Relaxed structures: Cd2Al2Se3Te2

Biaxial strain was applied to Cd2Al2Se3Te2 in the (0001) plane. Positive strain is tensile. Indices refer to the conventional cell of the ordered crystal (P-3m1). The atoms and the rest of the lattice relaxed, so that the only stress is the imposed one.

Cd2Al2Se3Te2 (P-3m1), -3% biaxial strain in the (0001) plane, relaxed in HSE06+D3 (VASP):
{"group": "P-3m1", "cell": {"a": 3.988, "c": 17.094}, "sites": [["Al", "2d", "1/3", "2/3", 0.6826], ["Cd", "2d", "1/3", "2/3", 0.0969], ["Se", "1a", 0, 0, 0], ["Se", "2d", "1/3", "2/3", 0.8165], ["Te", "2d", "1/3", "2/3", 0.3918]]}

Cd2Al2Se3Te2 (P-3m1), -3% biaxial strain in the (0001) plane, relaxed in rev-vdW-DF2 (VASP):
{"group": "P-3m1", "cell": {"a": 4.014, "c": 17.044}, "sites": [["Al", "2d", "1/3", "2/3", 0.679], ["Cd", "2d", "1/3", "2/3", 0.0977], ["Se", "1a", 0, 0, 0], ["Se", "2d", "1/3", "2/3", 0.8149], ["Te", "2d", "1/3", "2/3", 0.3974]]}

Cd2Al2Se3Te2 (P-3m1), -3% biaxial strain in the (0001) plane, relaxed in r2SCAN+D3(BJ) (VASP):
{"group": "P-3m1", "cell": {"a": 3.984, "c": 17.017}, "sites": [["Al", "2d", "1/3", "2/3", 0.6806], ["Cd", "2d", "1/3", "2/3", 0.0972], ["Se", "1a", 0, 0, 0], ["Se", "2d", "1/3", "2/3", 0.8151], ["Te", "2d", "1/3", "2/3", 0.3945]]}

Cd2Al2Se3Te2 (P-3m1), -1.5% biaxial strain in the (0001) plane, relaxed in HSE06+D3 (VASP):
{"group": "P-3m1", "cell": {"a": 4.05, "c": 16.957}, "sites": [["Al", "2d", "1/3", "2/3", 0.6829], ["Cd", "2d", "1/3", "2/3", 0.0966], ["Se", "1a", 0, 0, 0], ["Se", "2d", "1/3", "2/3", 0.818], ["Te", "2d", "1/3", "2/3", 0.3904]]}

Cd2Al2Se3Te2 (P-3m1), -1.5% biaxial strain in the (0001) plane, relaxed in rev-vdW-DF2 (VASP):
{"group": "P-3m1", "cell": {"a": 4.076, "c": 16.88}, "sites": [["Al", "2d", "1/3", "2/3", 0.6787], ["Cd", "2d", "1/3", "2/3", 0.0975], ["Se", "1a", 0, 0, 0], ["Se", "2d", "1/3", "2/3", 0.8162], ["Te", "2d", "1/3", "2/3", 0.3966]]}

Cd2Al2Se3Te2 (P-3m1), -1.5% biaxial strain in the (0001) plane, relaxed in r2SCAN+D3(BJ) (VASP):
{"group": "P-3m1", "cell": {"a": 4.045, "c": 16.867}, "sites": [["Al", "2d", "1/3", "2/3", 0.6806], ["Cd", "2d", "1/3", "2/3", 0.0969], ["Se", "1a", 0, 0, 0], ["Se", "2d", "1/3", "2/3", 0.8165], ["Te", "2d", "1/3", "2/3", 0.3934]]}

Cd2Al2Se3Te2 (P-3m1), +1.5% biaxial strain in the (0001) plane, relaxed in HSE06+D3 (VASP):
{"group": "P-3m1", "cell": {"a": 4.173, "c": 16.629}, "sites": [["Al", "2d", "1/3", "2/3", 0.6821], ["Cd", "2d", "1/3", "2/3", 0.0965], ["Se", "1a", 0, 0, 0], ["Se", "2d", "1/3", "2/3", 0.8204], ["Te", "2d", "1/3", "2/3", 0.389]]}

Cd2Al2Se3Te2 (P-3m1), +1.5% biaxial strain in the (0001) plane, relaxed in rev-vdW-DF2 (VASP):
{"group": "P-3m1", "cell": {"a": 4.2, "c": 16.554}, "sites": [["Al", "2d", "1/3", "2/3", 0.6781], ["Cd", "2d", "1/3", "2/3", 0.0973], ["Se", "1a", 0, 0, 0], ["Se", "2d", "1/3", "2/3", 0.8187], ["Te", "2d", "1/3", "2/3", 0.3952]]}

Cd2Al2Se3Te2 (P-3m1), +1.5% biaxial strain in the (0001) plane, relaxed in r2SCAN+D3(BJ) (VASP):
{"group": "P-3m1", "cell": {"a": 4.169, "c": 16.544}, "sites": [["Al", "2d", "1/3", "2/3", 0.6799], ["Cd", "2d", "1/3", "2/3", 0.0967], ["Se", "1a", 0, 0, 0], ["Se", "2d", "1/3", "2/3", 0.8188], ["Te", "2d", "1/3", "2/3", 0.3921]]}

Cd2Al2Se3Te2 (P-3m1), +3% biaxial strain in the (0001) plane, relaxed in HSE06+D3 (VASP):
{"group": "P-3m1", "cell": {"a": 4.235, "c": 16.495}, "sites": [["Al", "2d", "1/3", "2/3", 0.6822], ["Cd", "2d", "1/3", "2/3", 0.0964], ["Se", "1a", 0, 0, 0], ["Se", "2d", "1/3", "2/3", 0.8217], ["Te", "2d", "1/3", "2/3", 0.3879]]}

Cd2Al2Se3Te2 (P-3m1), +3% biaxial strain in the (0001) plane, relaxed in rev-vdW-DF2 (VASP):
{"group": "P-3m1", "cell": {"a": 4.262, "c": 16.394}, "sites": [["Al", "2d", "1/3", "2/3", 0.6778], ["Cd", "2d", "1/3", "2/3", 0.0972], ["Se", "1a", 0, 0, 0], ["Se", "2d", "1/3", "2/3", 0.8199], ["Te", "2d", "1/3", "2/3", 0.3946]]}

Cd2Al2Se3Te2 (P-3m1), +3% biaxial strain in the (0001) plane, relaxed in r2SCAN+D3(BJ) (VASP):
{"group": "P-3m1", "cell": {"a": 4.23, "c": 16.393}, "sites": [["Al", "2d", "1/3", "2/3", 0.6797], ["Cd", "2d", "1/3", "2/3", 0.0966], ["Se", "1a", 0, 0, 0], ["Se", "2d", "1/3", "2/3", 0.8201], ["Te", "2d", "1/3", "2/3", 0.3912]]}

Cd2Al2Se3Te2 (P-3m1), +3% biaxial strain in the (0001) plane, other dimensions held, relaxed in HSE06+D3 (VASP):
{"group": "P-3m1", "cell": {"a": 4.235, "c": 16.802}, "sites": [["Al", "2d", "1/3", "2/3", 0.6869], ["Cd", "2d", "1/3", "2/3", 0.0951], ["Se", "1a", 0, 0, 0], ["Se", "2d", "1/3", "2/3", 0.8241], ["Te", "2d", "1/3", "2/3", 0.3822]]}

Cd2Al2Se3Te2 (P-3m1), +3% biaxial strain in the (0001) plane, other dimensions held, relaxed in rev-vdW-DF2 (VASP):
{"group": "P-3m1", "cell": {"a": 4.262, "c": 16.716}, "sites": [["Al", "2d", "1/3", "2/3", 0.6821], ["Cd", "2d", "1/3", "2/3", 0.0961], ["Se", "1a", 0, 0, 0], ["Se", "2d", "1/3", "2/3", 0.8218], ["Te", "2d", "1/3", "2/3", 0.3895]]}

Cd2Al2Se3Te2 (P-3m1), +3% biaxial strain in the (0001) plane, other dimensions held, relaxed in r2SCAN+D3(BJ) (VASP):
{"group": "P-3m1", "cell": {"a": 4.23, "c": 16.708}, "sites": [["Al", "2d", "1/3", "2/3", 0.6842], ["Cd", "2d", "1/3", "2/3", 0.0954], ["Se", "1a", 0, 0, 0], ["Se", "2d", "1/3", "2/3", 0.8223], ["Te", "2d", "1/3", "2/3", 0.3859]]}
